Relaxed structures: P212121 Ag2SiO3(010) on Pnma Ca2Si(100)

2 cells of Ag2SiO3(010) on 2 of Ca2Si(100), with [100] along [001]; the film is strained by −1.1% and −3.4% in the plane and +3.4% along its normal. The learned potential PET-MAD placed the film on the substrate, for up to three pairs of terminations. DFT then relaxed up to 6 Å on each side of the interface, with the rest of the substrate held and the rest of the film rigid, and the same atoms of each slab alone.

The interface (56 Ag, 48 Ca, 84 O and 52 Si atoms), relaxed in r2SCAN+rVV10:
240
Lattice="0 8.9982 0 -9.618 0 0 0 0 64" pbc="T T F"
Ca -8.418 7.293 7.689
Ca -3.609 7.293 7.689
Ca -8.423 3.648 8.162
Ca -3.614 3.648 8.162
Si -6.013 5.552 8.806
Si -1.204 5.552 8.806
Si -8.417 0.95 9.22
Si -3.608 0.95 9.22
Ca -6.011 8.471 9.858
Ca -1.202 8.471 9.858
Ca -6.009 2.896 10.745
Ca -1.2 2.896 10.745
Ca -8.412 6.114 11.106
Ca -3.603 6.114 11.106
Ca -8.416 0.677 12.185
Ca -3.607 0.677 12.185
Si -6.011 8.062 12.844
Si -1.202 8.062 12.844
Si -8.416 3.563 12.891
Si -3.607 3.563 12.891
Ca -6.011 5.175 13.593
Ca -1.202 5.175 13.593
Ca -6.011 1.607 14.62
Ca -1.202 1.607 14.62
Ca -8.416 7.391 14.911
Ca -3.607 7.391 14.911
Ca -8.416 3.823 15.937
Ca -3.607 3.823 15.937
Si -6.011 5.436 16.639
Si -1.202 5.436 16.639
Si -8.416 0.936 16.686
Si -3.607 0.936 16.686
Ca -6.011 8.322 17.388
Ca -1.202 8.322 17.388
Ca -6.011 2.892 18.415
Ca -1.202 2.892 18.415
Ca -8.416 6.106 18.706
Ca -3.607 6.106 18.706
Ca -8.416 0.676 19.732
Ca -3.607 0.676 19.732
Si -6.011 8.062 20.434
Si -1.202 8.062 20.434
Si -8.416 3.563 20.481
Si -3.607 3.563 20.481
Ca -6.011 5.175 21.183
Ca -1.202 5.175 21.183
Ca -6.011 1.607 22.21
Ca -1.202 1.607 22.21
Ca -8.416 7.391 22.5
Ca -3.607 7.391 22.5
Ca -8.416 3.823 23.527
Ca -3.607 3.823 23.527
Si -6.011 5.436 24.229
Si -1.202 5.436 24.229
Si -3.733 0.933 24.326
Si -8.403 0.871 24.375
Ca -6.031 8.199 24.966
Ca -1.346 8.39 25.009
Ca -5.819 2.731 25.855
Ca -0.985 2.703 26.05
Ca -8.847 6.368 26.193
Ca -3.262 5.772 26.517
Si -6.186 5.549 26.746
Si -7.991 3.862 27.549
Ca -3.9 0.471 27.831
Si -1.254 7.868 27.93
Si -3.024 3.281 28.062
Ca -8.101 0.703 28.27
Ca -0.796 4.905 28.912
O -6.099 0.666 29.183
Ca -5.56 3.912 29.374
O -3.77 0.107 30.085
Ag -8.496 3.075 30.071
Ag -0.135 7.681 30.077
O -5.295 6.037 30.313
Ca -3.275 6.883 30.367
Ca -2.072 1.491 30.479
Si -5.243 0.642 30.551
O -5.148 2.201 31.11
O -6.945 4.415 31.525
Ag -8.897 0.794 31.578
Ag -9.035 5.53 31.593
Si -5.7 5.398 31.726
O -5.675 8.744 31.84
O -4.352 4.486 32.108
O -2.902 2.276 32.431
Ag -0.6 3.11 32.382
Si -4.392 2.874 32.472
O -3.482 7.309 32.559
Ag -1.182 7.441 32.612
Ag -7.557 2.783 33.023
O -5.921 6.432 32.973
Si -4.952 7.792 32.989
Ag -8.139 7.643 33.098
O -0.707 0.512 33.518
O -0.815 4.918 33.622
O -5.262 2.722 33.824
Ag -3.246 5.295 34.319
Ag -3.286 0.935 34.413
O -5.07 8.409 34.453
Ag -6.784 0.53 34.805
Si -0.254 1.122 34.914
Ag -6.25 4.664 34.949
Si -0.16 5.569 34.937
O -8.267 6.145 34.919
O -8.419 1.852 34.977
O -1.379 2.258 35.285
O -1.28 6.752 35.286
O -0.282 0.011 36.128
O -0.261 4.486 36.175
Si -1.455 3.39 36.449
O -2.909 4.093 36.351
Si -1.455 7.889 36.449
O -2.909 8.592 36.351
Ag -4.56 2.687 36.511
Ag -4.56 7.186 36.511
Ag -7.771 3.045 36.789
Ag -7.771 7.544 36.789
O -6.001 1.221 37.031
O -6.001 5.72 37.031
O -1.201 2.802 37.918
O -1.201 7.301 37.918
Ag -2.958 0.98 38.151
Ag -2.958 5.479 38.151
Ag -9.379 1.321 38.431
Ag -9.379 5.82 38.431
Si -6.277 0.633 38.496
Si -6.277 5.133 38.496
O -7.727 4.408 38.587
O -7.727 8.908 38.587
O -5.121 4.024 38.882
O -5.121 8.523 38.882
O -6.197 1.773 39.683
O -6.197 6.272 39.683
O -3.589 2.186 39.968
O -3.589 6.685 39.968
Si -5.044 2.886 40.067
Ag -1.945 3.59 40.128
Si -5.044 7.386 40.067
Ag -1.945 8.089 40.128
Ag -8.348 3.23 40.406
Ag -8.348 7.729 40.406
O -0.507 0.555 40.646
O -0.507 5.054 40.646
O -5.297 3.473 41.537
O -5.297 7.972 41.537
Ag -3.546 0.797 41.767
Ag -3.546 5.296 41.767
Ag -6.743 0.455 42.048
Ag -6.743 4.954 42.048
Si -0.226 1.143 42.111
Si -0.226 5.642 42.111
O -8.395 1.87 42.198
O -8.395 6.369 42.198
O -1.381 2.252 42.496
O -1.381 6.751 42.496
O -0.3 0.003 43.297
O -0.3 4.503 43.297
O -2.909 4.093 43.584
O -2.909 8.592 43.584
Ag -4.56 2.687 43.744
Si -1.455 3.39 43.682
Ag -4.56 7.186 43.744
Si -1.455 7.889 43.682
Ag -7.771 3.045 44.022
Ag -7.771 7.544 44.022
O -6.001 1.221 44.264
O -6.001 5.72 44.264
O -1.201 2.802 45.151
O -1.201 7.301 45.151
Ag -2.958 0.98 45.384
Ag -2.958 5.479 45.384
Si -6.277 0.633 45.729
Ag -9.379 1.321 45.664
Si -6.277 5.133 45.729
Ag -9.379 5.82 45.664
O -7.727 4.408 45.82
O -7.727 8.908 45.82
O -5.121 4.024 46.114
O -5.121 8.523 46.114
O -6.197 1.773 46.916
O -6.197 6.272 46.916
O -3.589 2.186 47.201
O -3.589 6.685 47.201
Si -5.044 2.886 47.3
Si -5.044 7.386 47.3
Ag -1.945 3.59 47.361
Ag -1.945 8.089 47.361
Ag -8.348 3.23 47.639
Ag -8.348 7.729 47.639
O -0.507 0.555 47.879
O -0.507 5.054 47.879
O -5.297 3.473 48.77
O -5.297 7.972 48.77
Ag -3.546 0.797 48.999
Ag -3.546 5.296 48.999
Ag -6.743 0.455 49.281
Si -0.226 1.143 49.343
Ag -6.743 4.954 49.281
Si -0.226 5.642 49.343
O -8.395 1.87 49.431
O -8.395 6.369 49.431
O -1.381 2.252 49.729
O -1.381 6.751 49.729
O -0.308 -0.001 50.515
O -0.308 4.498 50.515
O -2.927 4.059 50.817
O -2.927 8.558 50.817
Si -1.454 3.388 50.906
Si -1.454 7.887 50.906
Ag -4.759 2.718 50.955
Ag -4.759 7.217 50.955
Ag -7.756 3.032 51.353
Ag -7.756 7.531 51.353
O -6.117 1.162 51.618
O -6.117 5.661 51.618
Ag -3.201 0.974 52.439
O -1.115 2.768 52.35
Ag -3.201 5.473 52.439
O -1.115 7.268 52.35
Ag -9.388 1.258 52.921
Ag -9.388 5.757 52.921
Si -6.385 0.55 53.097
Si -6.385 5.049 53.097
O -7.85 4.371 53.192
O -7.85 8.87 53.192
O -5.232 3.882 53.338
O -5.232 8.382 53.338
O -3.481 2.127 54.234
Ag -1.878 3.807 54.184
O -3.481 6.626 54.234
Ag -1.878 8.306 54.184
O -6.144 1.64 54.294
O -6.144 6.139 54.294
Si -4.994 2.773 54.543
Si -4.994 7.272 54.543
Ag -3.803 0.579 55.756
Ag -3.803 5.078 55.756
O -4.934 3.341 56.029
O -4.934 7.84 56.029

The strained slab of P212121 Ag2SiO3(010) alone (56 Ag, 84 O and 28 Si atoms), relaxed in r2SCAN+rVV10:
168
Lattice="0 8.9982 0 -9.618 0 0 0 0 40.32" pbc="T T F"
Ag -5.753 2.839 6.697
O -5.168 0.89 7.102
O -6.175 4.893 7.317
Ag -7.188 6.739 7.349
O -7.345 8.712 8.068
Si -5.79 0.223 8.382
Si -6.289 4.535 8.891
O -4.865 7.97 8.928
O -7.774 4.016 9.247
O -5.045 3.571 9.324
Ag -9.182 5.819 9.28
Ag -8.791 8.912 9.478
O -5.967 1.172 9.735
O -6.034 5.854 9.876
Si -4.815 6.934 10.175
O -3.414 1.719 10.331
Si -4.921 2.297 10.324
O -3.401 6.157 10.277
Ag -1.903 3.155 10.531
Ag -1.806 7.508 10.469
Ag -8.196 2.692 10.814
O -0.549 0.142 11.007
O -0.512 4.666 11.012
Ag -7.622 7.166 11.117
O -5.208 7.569 11.627
O -5.419 2.672 11.828
Ag -3.464 0.325 12.049
Ag -3.564 4.854 12.08
Ag -6.427 0.256 12.327
Ag -6.553 4.385 12.445
Si -0.213 0.707 12.485
Si -0.202 5.192 12.493
O -8.373 1.394 12.555
O -8.324 5.782 12.676
O -1.378 1.788 12.885
O -1.351 6.303 12.882
O -0.305 8.546 13.642
O -0.314 4.036 13.653
O -2.936 3.661 13.938
O -2.936 8.16 13.938
Si -1.482 2.959 14.036
Si -1.482 7.458 14.036
Ag -4.586 2.255 14.099
Ag -4.586 6.754 14.099
Ag -7.798 2.613 14.377
Ag -7.798 7.112 14.377
O -6.027 0.789 14.619
O -6.027 5.289 14.619
O -1.227 2.371 15.506
O -1.227 6.87 15.506
Ag -2.984 0.549 15.738
Ag -2.984 5.048 15.738
Ag -9.405 0.89 16.019
Ag -9.405 5.389 16.019
Si -6.303 0.202 16.084
Si -6.303 4.701 16.084
O -7.754 3.977 16.175
O -7.754 8.476 16.175
O -5.147 3.593 16.469
O -5.147 8.092 16.469
O -6.224 1.342 17.27
O -6.224 5.841 17.27
O -3.615 1.755 17.556
O -3.615 6.254 17.556
Si -5.07 2.455 17.654
Ag -1.971 3.159 17.716
Si -5.07 6.954 17.654
Ag -1.971 7.658 17.716
Ag -8.374 2.799 17.994
Ag -8.374 7.298 17.994
O -0.533 0.124 18.234
O -0.533 4.623 18.234
O -5.323 3.042 19.125
O -5.323 7.541 19.125
Ag -3.573 0.366 19.354
Ag -3.573 4.865 19.354
Ag -6.77 0.024 19.636
Ag -6.77 4.523 19.636
Si -0.253 0.712 19.698
Si -0.253 5.211 19.698
O -8.421 1.439 19.786
O -8.421 5.938 19.786
O -1.407 1.821 20.083
O -1.407 6.32 20.083
O -0.327 4.071 20.885
O -0.327 8.57 20.885
O -2.936 3.661 21.171
O -2.936 8.16 21.171
Ag -4.586 2.255 21.331
Si -1.482 2.959 21.269
Ag -4.586 6.754 21.331
Si -1.482 7.458 21.269
Ag -7.798 2.613 21.61
Ag -7.798 7.112 21.61
O -6.027 0.789 21.852
O -6.027 5.289 21.852
O -1.227 2.371 22.739
O -1.227 6.87 22.739
Ag -2.984 0.549 22.971
Ag -2.984 5.048 22.971
Si -6.303 0.202 23.317
Ag -9.405 0.89 23.252
Si -6.303 4.701 23.317
Ag -9.405 5.389 23.252
O -7.754 3.977 23.407
O -7.754 8.476 23.407
O -5.147 3.593 23.702
O -5.147 8.092 23.702
O -6.224 1.342 24.503
O -6.224 5.841 24.503
O -3.615 1.755 24.789
O -3.615 6.254 24.789
Si -5.07 2.455 24.887
Ag -1.971 3.159 24.949
Si -5.07 6.954 24.887
Ag -1.971 7.658 24.949
Ag -8.374 2.799 25.227
Ag -8.374 7.298 25.227
O -0.533 0.124 25.466
O -0.533 4.623 25.466
O -5.323 3.042 26.358
O -5.323 7.541 26.358
Ag -3.573 0.366 26.587
Ag -3.573 4.865 26.587
Ag -6.77 0.024 26.869
Si -0.253 0.712 26.931
Ag -6.77 4.523 26.869
Si -0.253 5.211 26.931
O -8.421 1.439 27.018
O -8.421 5.938 27.018
O -1.407 1.821 27.316
O -1.407 6.32 27.316
O -0.335 4.067 28.102
O -0.335 8.566 28.102
O -2.954 3.628 28.405
O -2.954 8.127 28.405
Ag -4.785 2.287 28.543
Si -1.48 2.956 28.494
Ag -4.785 6.786 28.543
Si -1.48 7.455 28.494
Ag -7.782 2.601 28.94
Ag -7.782 7.1 28.94
O -6.143 0.731 29.205
O -6.143 5.23 29.205
O -1.142 2.337 29.938
O -1.142 6.836 29.938
Ag -3.228 0.543 30.027
Ag -3.228 5.042 30.027
Ag -9.414 0.826 30.509
Ag -9.414 5.325 30.509
Si -6.411 0.119 30.685
Si -6.411 4.618 30.685
O -7.877 3.94 30.779
O -7.877 8.439 30.779
O -5.259 3.451 30.926
O -5.259 7.95 30.926
O -3.507 1.695 31.822
Ag -1.904 3.376 31.771
O -3.507 6.194 31.822
Ag -1.904 7.875 31.771
O -6.17 1.209 31.881
O -6.17 5.708 31.881
Si -5.02 2.342 32.13
Si -5.02 6.841 32.13
Ag -3.829 0.147 33.344
Ag -3.829 4.646 33.344
O -4.961 2.91 33.616
O -4.961 7.409 33.616
